Relaxed point defects in Al3Na3Sb2As4K6 (Ibam)

Each is one defect in a periodic cell, named by the atoms that it adds and removes. Nearby atoms may have rearranged, and its site needn't be the most stable one. Unless it was free, the lattice is the bulk crystal's, which may come from another functional.

One As vacancy (Al12As15K24Na12Sb8, charge -1), relaxed in r2SCAN+rVV10:
71
Lattice="-3.4196 7.5562 9.9164 3.4196 7.5562 -9.9164 -13.6784 0 0" pbc="T T T"
Na -6.83 7.544 -8.075
Al -3.414 7.591 -8.11
Na 0.001 7.567 -8.095
Al -10.243 7.525 -8.002
As -4.798 9.002 -6.561
As -2.071 6.154 -6.542
As -8.879 6.154 -6.404
As 2.081 8.902 -6.397
Al -3.453 7.58 -4.957
Na -0.052 7.496 -4.936
Na -6.926 7.824 -4.871
Al -10.407 7.342 -4.747
K -5.054 2.693 -3.374
As -11.919 5.807 -3.376
As -4.875 6.214 -3.373
As -2.032 8.951 -3.361
K -11.881 10.289 -3.375
K -11.883 2.538 -3.331
K -8.461 4.8 -3.347
K -1.69 4.82 -3.348
K -4.97 10.444 -3.315
K -8.411 12.394 -3.342
K -1.726 12.435 -3.333
Al -10.38 7.374 -2.065
Na -6.933 7.796 -1.856
Na -0.031 7.505 -1.809
Al -3.45 7.565 -1.807
Sb -11.634 9.066 -0.173
K -5.303 5.099 -0.072
Sb -8.836 6.068 -0.12
Sb -5.374 1.571 -0.008
K -8.684 2.506 0.022
K -1.837 2.507 -0.002
K -12.125 4.995 -0.046
Sb -2.004 6.018 -0.007
Sb -4.842 9.091 0.029
K -1.558 10.049 -0.031
K -11.795 12.598 -0.024
K -5.003 12.615 0.021
Sb -8.253 13.62 0.007
Sb -12.255 1.469 0.062
K -8.366 10.132 0.093
Sb -1.416 13.579 0.061
Na -6.836 7.54 1.74
Na -13.654 7.564 1.709
Al -10.244 7.585 1.701
Al -3.412 7.549 1.807
K -11.921 2.759 3.312
K -8.533 4.869 3.343
K -1.662 4.858 3.343
As -11.604 6.209 3.291
As -8.88 8.993 3.302
K -12.051 10.216 3.302
K -5.097 2.701 3.356
As -4.805 6.137 3.374
As -2 8.916 3.38
K -5.14 10.253 3.36
K -1.798 12.34 3.356
K -8.641 12.491 3.395
Al -10.24 7.603 4.918
Na -6.82 7.589 4.928
Na -13.645 7.484 4.956
Al -3.413 7.534 4.965
As -8.822 6.275 6.524
As -11.639 8.96 6.537
As -15.719 6.149 6.574
As -4.79 8.921 6.566
Na -13.65 7.525 8.146
Al -3.424 7.534 8.144
Al -10.226 7.597 8.112
Na -6.815 7.57 8.162

One As vacancy (Al24As31K48Na24Sb16, charge +3), relaxed in r2SCAN+rVV10:
143
Lattice="-10.2588 7.5562 9.9164 -10.2588 7.5562 -9.9164 -6.8392 -15.1124 0" pbc="T T T"
Al -17.052 -7.505 -8.155
Al -13.675 0.005 -8.127
K -15.206 -4.751 -6.765
K -12.199 4.696 -6.711
K -18.722 -2.628 -6.564
K -11.886 -2.642 -6.572
As -15.07 -1.383 -6.551
As -12.286 1.382 -6.553
K -8.61 2.645 -6.564
K -15.476 2.673 -6.569
As -18.405 -6.091 -6.48
As -8.87 6.16 -6.514
Al -10.513 7.294 -5.199
Na -13.56 -7.644 -5.051
Al -10.249 -7.529 -4.952
Al -20.515 0.008 -4.951
Al -13.678 0.014 -4.964
Na -10.246 -0.016 -4.956
Na -17.114 0.053 -4.957
Na -13.763 7.563 -4.949
As -8.848 -6.164 -3.356
K -19.13 -4.826 -3.355
K -15.494 -2.488 -3.361
As -19.13 -1.398 -3.355
As -12.316 -1.395 -3.363
As -5.419 -1.39 -3.361
As -21.893 1.402 -3.355
As -15.055 1.407 -3.36
As -8.202 1.384 -3.358
As -18.476 6.173 -3.36
As -15.722 8.992 -3.356
As -11.678 -8.924 -3.349
K -11.77 -4.722 -3.33
K -8.524 -2.677 -3.348
K -22.318 -2.648 -3.345
K -11.908 2.648 -3.35
K -18.786 2.719 -3.337
K -5.063 2.689 -3.343
K -8.467 4.739 -3.336
K -15.416 4.812 -3.338
As -11.621 6.16 -3.349
Al -10.246 -7.53 -1.788
Na -6.812 -7.544 -1.769
Na -23.925 0.008 -1.771
Al -20.514 0.008 -1.79
Al -13.678 0.013 -1.791
Na -10.252 -0.024 -1.779
Al -6.812 -0.003 -1.795
Na -3.404 0.017 -1.77
Na -17.11 0.052 -1.752
Na -20.523 7.556 -1.767
Al -17.103 7.565 -1.797
Na -13.752 7.556 -1.762
Na -13.588 -7.624 -1.668
Al -10.525 7.261 -1.484
K -8.695 -12.56 -0.062
Sb -18.465 -5.977 -0.064
K -18.633 12.57 -0.07
K -12.061 -10.106 0.047
K -5.281 -10.024 -0.043
Sb -8.821 -9.056 0.002
Sb -11.705 -6.008 0.001
Sb -4.84 -6.015 0.005
K -8.387 -5.027 0.015
K -18.641 -2.452 0.004
K -11.814 -2.482 0.02
K -4.973 -2.511 -0.008
Sb -21.944 -1.53 0.01
Sb -15.123 -1.503 0.006
Sb -8.251 -1.517 0.003
Sb -1.385 -1.478 0.036
Sb -25.918 1.542 -0.015
Sb -19.096 1.537 0.017
Sb -12.229 1.499 0.005
Sb -5.383 1.531 0.011
K -8.698 2.448 0.01
K -22.356 2.547 -0.024
K -15.537 2.509 0.02
K -18.952 5.052 0.007
Sb -22.505 6.035 0.001
Sb -15.651 6.039 0.006
Sb -8.82 5.999 0
Sb -18.527 9.079 0.004
K -22.064 10.06 -0.036
K -15.273 10.089 0.001
K -12.238 4.891 0.237
K -15.158 -4.944 0.277
Na -23.902 0.013 1.731
Na -13.635 -7.555 1.823
Al -10.254 -7.555 1.815
Al -17.056 -7.519 1.849
Na -6.831 -7.532 1.775
Al -20.524 0.012 1.809
Na -17.09 0.027 1.79
Al -13.672 0.006 1.82
Na -10.254 -0.017 1.783
Al -6.824 0.003 1.804
Na -3.416 0.025 1.785
Na -20.507 7.551 1.766
Al -17.086 7.567 1.806
Na -13.686 7.595 1.776
K -22.207 -2.747 3.333
K -8.603 -2.68 3.35
K -18.742 2.714 3.346
As -11.608 6.191 3.337
As -11.628 -8.97 3.368
As -15.694 -6.127 3.376
As -8.892 -6.145 3.363
K -18.845 -4.833 3.392
K -11.995 -4.827 3.375
K -15.44 -2.63 3.399
As -19.142 -1.382 3.376
As -12.297 -1.397 3.375
As -5.443 -1.405 3.371
As -21.912 1.44 3.385
As -15.044 1.417 3.37
As -8.215 1.401 3.363
K -11.895 2.66 3.387
K -5.127 2.727 3.355
K -8.483 4.845 3.407
K -15.344 4.858 3.363
As -18.456 6.167 3.367
As -15.7 8.978 3.361
Al -17.078 -7.536 4.974
Na -13.654 -7.548 4.973
Na -17.081 0.022 4.963
Al -13.669 0.014 4.971
Na -10.259 0.007 4.968
Al -6.84 0.006 4.961
Al -17.07 7.558 4.96
Na -13.668 7.578 4.959
As -18.456 -6.133 6.552
K -15.294 -4.829 6.571
K -18.742 -2.65 6.573
K -11.905 -2.674 6.572
As -15.047 -1.393 6.56
As -12.291 1.423 6.561
K -15.434 2.695 6.575
K -8.626 2.671 6.572
K -12.04 4.872 6.58
As -8.876 6.153 6.551
Al -17.081 -7.539 8.097
Al -13.669 0.013 8.118

One As vacancy (Al24As31K48Na24Sb16, charge +1), relaxed in r2SCAN+rVV10:
143
Lattice="-10.2588 7.5562 9.9164 -10.2588 7.5562 -9.9164 -6.8392 -15.1124 0" pbc="T T T"
Al -17.067 -7.538 -8.051
Al -13.673 -0.001 -8.125
K -15.275 -4.813 -6.685
K -18.746 -2.661 -6.568
K -11.893 -2.654 -6.582
As -15.064 -1.403 -6.553
As -12.294 1.39 -6.559
K -15.432 2.705 -6.572
K -8.592 2.668 -6.566
K -12.045 4.812 -6.58
As -8.872 6.165 -6.458
As -18.386 -6.131 -6.415
Na -13.674 -7.551 -4.954
Na -17.106 0.026 -4.967
Al -13.679 0.005 -4.966
Na -10.245 -0.011 -4.961
Na -13.694 7.531 -4.954
Al -17.09 7.562 -4.958
Al -10.263 -7.535 -4.949
Al -10.324 7.432 -4.836
As -11.677 -8.916 -3.353
As -8.849 -6.161 -3.356
K -15.466 -2.575 -3.352
As -19.131 -1.4 -3.359
As -12.308 -1.398 -3.362
As -5.421 -1.396 -3.362
As -21.898 1.397 -3.361
As -15.063 1.39 -3.363
As -8.199 1.382 -3.36
K -11.914 2.621 -3.354
As -11.748 5.994 -3.366
As -18.468 6.165 -3.363
As -15.705 8.973 -3.364
K -18.98 -4.843 -3.349
K -11.801 -4.752 -3.333
K -22.299 -2.673 -3.344
K -8.527 -2.668 -3.349
K -18.768 2.709 -3.343
K -5.066 2.687 -3.345
K -15.336 4.841 -3.346
K -8.499 4.759 -3.332
Al -10.272 7.477 -1.958
Na -6.818 -7.557 -1.77
Na -13.694 -7.539 -1.757
Al -10.257 -7.538 -1.794
Na -23.937 -0.003 -1.773
Al -20.519 0.005 -1.795
Na -17.109 0.034 -1.759
Al -13.679 0.007 -1.79
Na -10.25 -0.011 -1.77
Al -6.811 -0.005 -1.797
Na -3.4 0.015 -1.766
Na -13.69 7.533 -1.786
Na -20.507 7.574 -1.777
Al -17.088 7.563 -1.802
Sb -18.453 -6.027 -0.121
Sb -8.826 6.039 -0.067
K -8.69 -12.586 -0.01
K -12.111 -10.079 -0.006
K -5.276 -10.05 -0.032
Sb -8.827 -9.068 -0.004
Sb -11.703 -6.01 -0.014
Sb -4.844 -6.025 0.001
K -8.392 -5.036 0.008
K -18.654 -2.496 0.003
K -11.81 -2.485 0.022
K -4.96 -2.503 0.012
Sb -21.949 -1.525 0.012
Sb -15.118 -1.521 0.001
Sb -8.253 -1.519 0.001
Sb -25.921 1.523 0.018
Sb -19.098 1.532 0.015
Sb -12.24 1.519 0.005
Sb -5.388 1.529 0.009
K -22.378 2.529 -0.01
K -15.532 2.525 0.013
K -8.687 2.497 0.005
K -12.123 5.028 -0.01
K -18.953 5.056 0.001
Sb -22.493 6.038 -0.004
Sb -15.656 6.041 0.001
Sb -18.522 9.088 0.001
K -22.069 10.075 -0.01
K -15.229 10.069 -0.016
K -18.646 12.593 -0.013
Sb -1.405 -1.49 0.051
K -15.203 -5.005 0.183
Na -13.657 7.582 1.731
Na -13.667 -7.587 1.769
Al -10.263 -7.557 1.801
Al -17.078 -7.55 1.758
Na -6.833 -7.539 1.77
Na -23.932 -0.015 1.782
Al -20.531 0.01 1.814
Na -17.098 0.013 1.782
Al -13.671 0.004 1.81
Na -10.25 0.002 1.779
Al -6.829 0.006 1.805
Na -3.394 0.035 1.814
Na -20.5 7.56 1.768
Al -17.083 7.562 1.799
As -15.711 -6.154 3.342
K -18.852 -4.864 3.322
K -8.598 -2.682 3.348
K -18.736 2.704 3.346
K -15.314 4.871 3.344
K -8.492 4.861 3.335
As -11.622 6.18 3.323
As -11.634 -8.968 3.36
As -8.893 -6.149 3.356
K -12.018 -4.855 3.361
K -22.267 -2.705 3.357
K -15.434 -2.656 3.385
As -19.153 -1.389 3.376
As -12.293 -1.401 3.366
As -5.451 -1.396 3.36
As -21.915 1.436 3.389
As -15.052 1.405 3.365
As -8.212 1.411 3.362
K -11.91 2.692 3.356
K -5.104 2.706 3.362
As -18.455 6.158 3.365
As -15.697 8.969 3.355
Al -17.091 -7.549 4.947
Na -13.663 7.573 4.947
Na -13.677 -7.564 4.95
Al -10.261 -7.555 4.958
Na -17.086 0.002 4.966
Al -13.669 0.006 4.962
Na -10.252 0.016 4.962
Al -17.069 7.556 4.956
As -18.459 -6.143 6.55
K -15.317 -4.861 6.57
K -18.765 -2.682 6.566
K -11.901 -2.681 6.569
As -15.044 -1.404 6.556
As -12.295 1.415 6.554
K -15.433 2.696 6.569
K -8.598 2.693 6.566
K -12.036 4.877 6.576
As -8.887 6.153 6.55
Al -17.09 -7.549 8.117
Al -13.667 0.008 8.114

One As vacancy (Al24As31K48Na24Sb16, atomic moments summing to 0.3 μB), relaxed in r2SCAN+rVV10:
143
Lattice="-10.2588 7.5562 9.9164 -10.2588 7.5562 -9.9164 -6.8392 -15.1124 0" pbc="T T T"
Al -13.679 -0.006 -8.129
Al -17.084 -7.553 -8.007
K -15.306 -4.827 -6.604
K -18.767 -2.686 -6.562
K -11.935 -2.689 -6.555
As -15.063 -1.398 -6.565
As -12.292 1.382 -6.573
K -15.441 2.677 -6.558
K -8.597 2.679 -6.562
K -12.048 4.797 -6.571
As -18.428 -6.17 -6.388
As -8.882 6.178 -6.413
Al -10.275 -7.542 -4.957
Na -17.109 -0.028 -4.955
Al -13.679 0.003 -4.968
Na -10.231 -0.002 -4.965
Na -13.729 -7.381 -4.899
Na -13.725 7.494 -4.939
Al -10.397 7.376 -4.756
As -11.696 -8.906 -3.36
As -8.855 -6.173 -3.359
K -18.871 -4.837 -3.351
K -8.541 -2.675 -3.351
As -19.164 -1.419 -3.359
As -5.421 -1.403 -3.362
As -12.267 -1.337 -3.359
As -21.912 1.398 -3.36
As -15.079 1.37 -3.363
As -8.185 1.388 -3.361
K -11.914 2.569 -3.358
As -11.882 5.859 -3.369
As -18.481 6.147 -3.362
As -15.732 8.964 -3.367
K -11.815 -4.713 -3.335
K -22.3 -2.691 -3.343
K -15.346 -2.679 -3.345
K -18.755 2.681 -3.349
K -5.061 2.694 -3.346
K -15.335 4.807 -3.344
K -8.497 4.779 -3.34
Al -10.363 7.405 -2.037
Na -6.841 -7.577 -1.771
Al -10.277 -7.544 -1.798
Na -13.75 -7.398 -1.831
Na -23.945 -0.008 -1.766
Al -20.531 -0.004 -1.797
Na -17.106 -0.024 -1.779
Al -13.679 0.007 -1.789
Na -10.232 0.008 -1.757
Al -6.809 -0.005 -1.797
Na -3.403 0.008 -1.758
Na -13.714 7.516 -1.798
Na -20.518 7.554 -1.772
Al -17.101 7.552 -1.804
Sb -18.478 -6.058 -0.143
Sb -8.836 6.062 -0.108
K -8.697 -12.602 0.016
K -5.28 -10.07 -0.016
K -12.139 -10.045 -0.049
Sb -8.838 -9.088 -0.004
Sb -11.693 -6.024 0.011
Sb -4.859 -6.033 -0.006
K -8.394 -5.05 0.009
K -18.665 -2.517 -0.003
K -11.824 -2.503 0.003
K -4.965 -2.514 0.018
Sb -21.961 -1.53 0.012
Sb -15.115 -1.523 0.014
Sb -8.257 -1.529 -0.006
Sb -25.936 1.501 0.044
Sb -19.083 1.517 -0.011
Sb -12.243 1.513 0.022
Sb -5.392 1.531 0.014
K -22.377 2.507 0.01
K -15.536 2.505 -0.002
K -8.691 2.515 0.003
K -18.957 5.036 0
K -12.133 5.011 -0.026
Sb -22.499 6.023 -0.007
Sb -15.672 6.031 0.006
Sb -18.533 9.084 0
K -22.077 10.067 -0.004
K -15.234 10.069 -0.024
K -18.653 12.599 0.013
K -15.215 -5.018 0.091
Sb -1.41 -1.496 0.056
Al -17.09 -7.558 1.73
Na -13.678 -7.578 1.742
Na -13.665 7.578 1.722
Al -10.267 -7.559 1.805
Na -6.848 -7.562 1.769
Na -23.936 -0.013 1.822
Al -20.514 -0.001 1.804
Na -17.104 -0.007 1.779
Al -13.679 -0.004 1.817
Na -10.255 -0.015 1.78
Al -6.842 -0.001 1.803
Na -3.406 0.017 1.827
Na -20.505 7.54 1.768
Al -17.088 7.559 1.799
As -15.725 -6.165 3.329
K -18.869 -4.871 3.305
K -8.606 -2.702 3.348
As -21.885 1.419 3.35
K -18.739 2.686 3.342
K -15.311 4.865 3.338
K -8.494 4.87 3.31
As -11.629 6.173 3.317
As -11.651 -8.972 3.361
As -8.884 -6.165 3.375
K -12.021 -4.871 3.355
K -22.305 -2.66 3.39
K -15.44 -2.681 3.375
As -19.151 -1.413 3.375
As -12.299 -1.412 3.376
As -5.478 -1.412 3.354
As -15.062 1.401 3.376
As -8.225 1.406 3.362
K -11.915 2.69 3.353
K -5.093 2.697 3.369
As -18.452 6.151 3.369
As -15.701 8.971 3.352
Na -13.687 -7.568 4.95
Na -13.666 7.568 4.942
Al -10.26 7.558 4.939
Al -10.274 -7.565 4.961
Na -17.099 -0.021 4.964
Al -13.676 -0.001 4.966
Na -10.262 -0.004 4.968
Al -6.847 -0.008 4.957
Al -17.066 7.555 4.956
As -8.894 6.152 6.55
As -18.467 -6.153 6.552
K -15.329 -4.872 6.578
K -18.791 -2.69 6.563
K -11.906 -2.697 6.57
As -15.048 -1.414 6.558
As -12.3 1.411 6.557
K -15.448 2.684 6.568
K -8.609 2.693 6.564
K -12.039 4.878 6.578
Al -13.675 -0.002 8.117
Al -10.258 7.556 8.126

One As vacancy (Al24As31K48Na24Sb16, charge +2, atomic moments summing to 0.3 μB), relaxed in r2SCAN+rVV10:
143
Lattice="-10.2588 7.5562 9.9164 -10.2588 7.5562 -9.9164 -6.8392 -15.1124 0" pbc="T T T"
Al -17.057 -7.528 -8.116
Al -13.673 -0.002 -8.131
K -15.244 -4.785 -6.719
K -12.112 4.748 -6.656
K -11.892 -2.655 -6.58
K -18.735 -2.645 -6.569
As -15.064 -1.399 -6.554
As -12.289 1.388 -6.562
K -8.596 2.645 -6.57
K -15.457 2.684 -6.576
As -18.398 -6.124 -6.454
As -8.868 6.155 -6.491
Na -13.627 -7.571 -4.992
Al -10.26 -7.535 -4.954
Na -17.105 0.03 -4.967
Al -13.676 0.009 -4.969
Na -10.246 -0.017 -4.964
Al -10.422 7.348 -5.043
Na -13.723 7.542 -4.959
As -11.68 -8.923 -3.357
As -8.853 -6.166 -3.359
K -19.037 -4.837 -3.353
K -22.302 -2.665 -3.35
K -8.532 -2.675 -3.353
K -15.471 -2.542 -3.357
As -19.128 -1.404 -3.36
As -12.309 -1.397 -3.366
As -5.421 -1.398 -3.365
As -21.898 1.395 -3.363
As -15.056 1.401 -3.367
As -8.2 1.384 -3.364
K -11.903 2.625 -3.361
K -15.39 4.827 -3.351
As -11.679 6.074 -3.362
As -18.47 6.166 -3.368
As -15.704 8.978 -3.367
K -11.794 -4.743 -3.334
K -18.776 2.708 -3.346
K -5.063 2.682 -3.349
K -8.464 4.752 -3.337
Na -6.814 -7.554 -1.775
Al -10.253 -7.539 -1.795
Na -23.931 -0.006 -1.778
Al -20.518 0.003 -1.798
Na -17.108 0.038 -1.76
Al -13.677 0.01 -1.796
Na -10.25 -0.014 -1.776
Al -6.811 -0.007 -1.802
Na -3.405 0.013 -1.772
Na -13.719 7.543 -1.777
Na -20.512 7.566 -1.784
Al -17.094 7.564 -1.808
Na -13.644 -7.565 -1.727
Al -10.377 7.382 -1.721
Sb -18.467 -6 -0.094
K -18.643 12.58 -0.05
K -8.69 -12.578 -0.04
K -12.092 -10.093 0.009
K -5.277 -10.044 -0.037
Sb -8.822 -9.065 -0.007
Sb -11.699 -6.012 -0.011
Sb -4.842 -6.023 -0.001
K -8.392 -5.036 0.005
K -18.645 -2.474 0.001
K -11.811 -2.483 0.018
K -4.967 -2.514 -0.005
Sb -21.947 -1.532 0.008
Sb -15.117 -1.511 -0.003
Sb -8.254 -1.516 -0.001
Sb -1.402 -1.5 0.047
Sb -25.91 1.537 0.003
Sb -19.099 1.526 0.013
Sb -12.238 1.51 0.001
Sb -5.386 1.531 0.006
K -22.372 2.535 -0.02
K -15.541 2.513 0.014
K -8.688 2.468 0.004
K -18.949 5.053 -0.004
Sb -22.496 6.034 -0.007
Sb -15.659 6.039 -0.006
Sb -8.814 6.012 -0.039
Sb -18.527 9.076 -0.004
K -22.066 10.059 -0.028
K -15.247 10.079 -0.011
K -12.174 4.964 0.083
K -15.184 -4.975 0.209
Na -13.673 7.576 1.747
Na -13.65 -7.574 1.785
Al -10.257 -7.561 1.804
Al -17.066 -7.537 1.792
Na -6.831 -7.538 1.765
Na -23.915 -0.006 1.756
Al -20.529 0.006 1.808
Na -17.095 0.017 1.785
Al -13.672 0.003 1.812
Na -10.252 -0.003 1.779
Al -6.825 0.002 1.801
Na -3.411 0.023 1.79
Na -20.503 7.548 1.762
Al -17.085 7.563 1.799
As -15.705 -6.146 3.345
K -22.239 -2.722 3.346
K -8.601 -2.686 3.345
K -18.743 2.706 3.344
K -15.332 4.86 3.348
As -11.613 6.182 3.312
As -11.633 -8.975 3.358
As -8.891 -6.154 3.357
K -18.853 -4.852 3.351
K -12.005 -4.846 3.365
K -15.433 -2.648 3.383
As -19.15 -1.389 3.375
As -12.292 -1.4 3.364
As -5.443 -1.407 3.362
As -21.917 1.434 3.381
As -15.049 1.409 3.362
As -8.208 1.405 3.359
K -11.909 2.681 3.363
K -5.115 2.714 3.354
K -8.485 4.846 3.368
As -18.454 6.16 3.361
As -15.696 8.972 3.351
Al -17.085 -7.548 4.95
Na -13.666 7.569 4.945
Na -13.67 -7.562 4.952
Al -10.261 -7.557 4.958
Na -17.082 0.008 4.962
Al -13.668 0.008 4.96
Na -10.253 0.016 4.96
Al -6.832 0.004 4.955
Al -17.068 7.553 4.953
As -18.456 -6.15 6.547
As -8.887 6.153 6.545
K -15.307 -4.85 6.565
K -18.758 -2.675 6.565
K -11.904 -2.682 6.563
As -15.044 -1.403 6.551
As -12.294 1.418 6.552
K -15.433 2.693 6.565
K -8.603 2.684 6.562
K -12.037 4.867 6.571
Al -17.085 -7.55 8.109
Al -13.668 0.007 8.11

One As vacancy (Al12As15K24Na12Sb8, charge +3), relaxed in HSE06:
71
Lattice="-3.4196 7.5562 9.9164 3.4196 7.5562 -9.9164 -13.6784 0 0" pbc="T T T"
Al -10.213 7.596 -8.157
Na -6.808 7.559 -8.191
Al -3.42 7.567 -8.122
Na -0.003 7.588 -8.135
As -8.869 6.159 -6.512
As -2.052 6.175 -6.542
As -4.806 8.989 -6.546
As 2.138 9.014 -6.479
Al -10.514 7.277 -5.209
Na -6.722 7.484 -5.046
Al -3.414 7.592 -4.958
Na -0.066 7.558 -4.963
K -11.926 2.661 -3.362
K -1.763 4.827 -3.353
As -11.602 6.157 -3.358
As -4.827 6.211 -3.355
As -2.021 8.974 -3.358
K -12.273 10.272 -3.365
K -1.756 12.486 -3.351
K -5.088 2.693 -3.326
K -8.476 4.733 -3.335
K -4.948 10.373 -3.317
Na -0.064 7.544 -1.772
Al -3.413 7.586 -1.786
Na -6.731 7.478 -1.656
Al -10.528 7.253 -1.488
K -1.869 2.532 -0.088
Sb -11.606 9.122 -0.083
K -11.782 12.614 -0.082
Sb -12.244 1.511 -0.004
Sb -5.414 1.507 0.01
K -8.676 2.498 -0.012
K -5.221 4.979 0.036
Sb -8.823 6.022 -0.023
Sb -1.997 6.058 -0.012
Sb -4.845 9.097 -0.011
K -1.586 10.104 -0.033
K -4.977 12.616 0.021
Sb -8.253 13.607 -0.004
Sb -1.376 13.626 0.049
K -12.253 4.91 0.164
K -8.317 10.162 0.244
Na -13.677 7.587 1.747
Al -10.215 7.585 1.812
Na -6.799 7.557 1.803
Al -3.425 7.552 1.788
K -11.791 2.75 3.184
K -1.911 12.256 3.194
K -5.13 2.737 3.333
K -1.686 4.897 3.332
As -11.6 6.182 3.31
As -2.048 8.941 3.338
As -8.872 8.978 3.35
K -8.45 4.885 3.386
As -4.787 6.151 3.351
K -12.013 10.237 3.37
K -5.179 10.229 3.368
K -8.521 12.404 3.365
Al -3.414 7.547 4.948
Na -13.696 7.576 4.925
Al -10.232 7.573 4.948
Na -6.834 7.563 4.968
K -12.052 5.078 6.55
As -15.708 6.146 6.55
As -8.896 6.155 6.546
As -11.62 8.932 6.537
As -4.769 8.94 6.558
Al -3.399 7.55 8.111
Na -13.665 7.588 8.138
Al -10.24 7.562 8.126
Na -6.827 7.549 8.158

One As vacancy (Al12As15K24Na12Sb8, charge +2, atomic moments summing to 0.3 μB), relaxed in HSE06:
71
Lattice="-3.4196 7.5562 9.9164 3.4196 7.5562 -9.9164 -13.6784 0 0" pbc="T T T"
Na -6.827 7.558 -8.154
Al -10.227 7.588 -8.1
Al -3.43 7.576 -8.114
Na -0.001 7.597 -8.116
As -8.877 6.161 -6.486
As -2.063 6.182 -6.542
As -4.813 8.993 -6.539
As 2.131 8.998 -6.446
Al -10.434 7.346 -5.045
Na -6.793 7.55 -4.983
Al -3.426 7.592 -4.951
Na -0.046 7.553 -4.955
K -11.93 2.644 -3.355
K -1.741 4.844 -3.352
As -11.672 6.081 -3.359
As -4.836 6.215 -3.352
As -2.028 8.975 -3.356
K -12.181 10.269 -3.356
K -5.092 2.695 -3.335
K -8.485 4.755 -3.335
K -4.975 10.369 -3.321
K -1.748 12.476 -3.342
Na -0.043 7.545 -1.773
Al -3.424 7.587 -1.788
Al -10.382 7.384 -1.72
Na -6.823 7.558 -1.722
K -1.869 2.54 -0.056
Sb -11.608 9.097 -0.106
K -11.796 12.605 -0.051
Sb -12.261 1.509 0.019
Sb -5.423 1.515 0.012
K -8.689 2.516 -0.002
K -5.256 5.013 -0.001
Sb -8.837 6.038 -0.046
Sb -2.008 6.06 -0.012
Sb -4.851 9.097 -0.014
K -1.576 10.106 -0.024
K -4.982 12.619 0.035
Sb -8.259 13.618 0.001
K -12.177 4.98 0.054
Sb -1.387 13.634 0.061
K -8.345 10.149 0.189
Na -13.672 7.586 1.734
Al -10.231 7.578 1.772
Na -6.813 7.551 1.776
Al -3.429 7.557 1.785
K -11.843 2.757 3.217
K -5.127 2.734 3.344
K -1.681 4.893 3.328
As -11.611 6.184 3.311
As -2.054 8.946 3.341
As -8.884 8.97 3.338
K -12.01 10.239 3.342
K -1.838 12.311 3.269
K -8.475 4.889 3.354
As -4.79 6.155 3.352
K -5.176 10.243 3.358
K -8.558 12.426 3.374
Na -13.695 7.569 4.927
Al -10.246 7.572 4.94
Al -3.42 7.552 4.95
Na -6.843 7.564 4.959
As -8.901 6.164 6.547
As -11.628 8.939 6.538
K -12.04 5.019 6.56
As -15.717 6.155 6.558
As -4.78 8.941 6.563
Na -13.673 7.588 8.149
Al -10.25 7.568 8.125
Al -3.41 7.554 8.128
Na -6.833 7.552 8.164

One As vacancy (Al12As15K24Na12Sb8, charge +1), relaxed in HSE06:
71
Lattice="-3.4196 7.5562 9.9164 3.4196 7.5562 -9.9164 -13.6784 0 0" pbc="T T T"
Na -6.849 7.548 -8.127
Al -3.439 7.579 -8.108
Na 0.015 7.602 -8.092
Al -10.238 7.571 -8.044
As -8.884 6.166 -6.451
As -2.074 6.185 -6.546
As -4.818 8.995 -6.532
As 2.141 8.979 -6.407
Na -0.009 7.533 -4.948
Na -6.844 7.569 -4.95
Al -3.429 7.59 -4.949
Al -10.33 7.429 -4.835
K -11.946 2.626 -3.35
K -1.698 4.853 -3.351
As -11.744 5.99 -3.365
As -4.834 6.216 -3.353
As -2.025 8.969 -3.357
K -12.117 10.264 -3.356
K -8.62 12.55 -3.353
K -5.094 2.695 -3.342
K -8.52 4.76 -3.337
K -4.975 10.366 -3.326
K -1.735 12.463 -3.333
Al -10.268 7.484 -1.975
Na -0.014 7.529 -1.783
Na -6.865 7.593 -1.758
Al -3.424 7.585 -1.791
K -12.126 5.022 -0.052
Sb -8.857 6.069 -0.081
Sb -11.592 9.064 -0.142
Sb -12.278 1.5 0.032
Sb -5.426 1.514 0.015
K -8.704 2.534 0.009
K -1.864 2.538 -0.019
K -5.278 5.026 -0.026
Sb -2.016 6.059 -0.01
Sb -4.85 9.1 -0.017
K -1.561 10.098 -0.015
K -11.812 12.595 -0.015
Sb -8.267 13.62 0.005
K -4.98 12.622 0.052
Sb -1.4 13.631 0.065
K -8.364 10.133 0.174
Na -13.657 7.581 1.714
Al -10.246 7.565 1.738
Na -6.825 7.537 1.752
Al -3.434 7.551 1.781
K -11.882 2.755 3.225
K -8.492 4.894 3.318
K -1.67 4.884 3.325
As -11.622 6.178 3.316
As -2.059 8.941 3.336
As -8.89 8.956 3.333
K -12.002 10.244 3.311
K -1.76 12.364 3.342
K -5.109 2.72 3.355
As -4.796 6.151 3.352
K -5.168 10.251 3.354
K -8.591 12.438 3.384
Al -3.426 7.549 4.947
Na -13.695 7.567 4.924
Al -10.256 7.565 4.934
Na -6.851 7.557 4.952
As -8.906 6.161 6.549
As -11.631 8.935 6.539
As -15.721 6.161 6.561
As -4.795 8.931 6.562
Al -10.256 7.567 8.127
Al -3.422 7.551 8.14
Na -6.838 7.546 8.167
Na -13.683 7.588 8.159
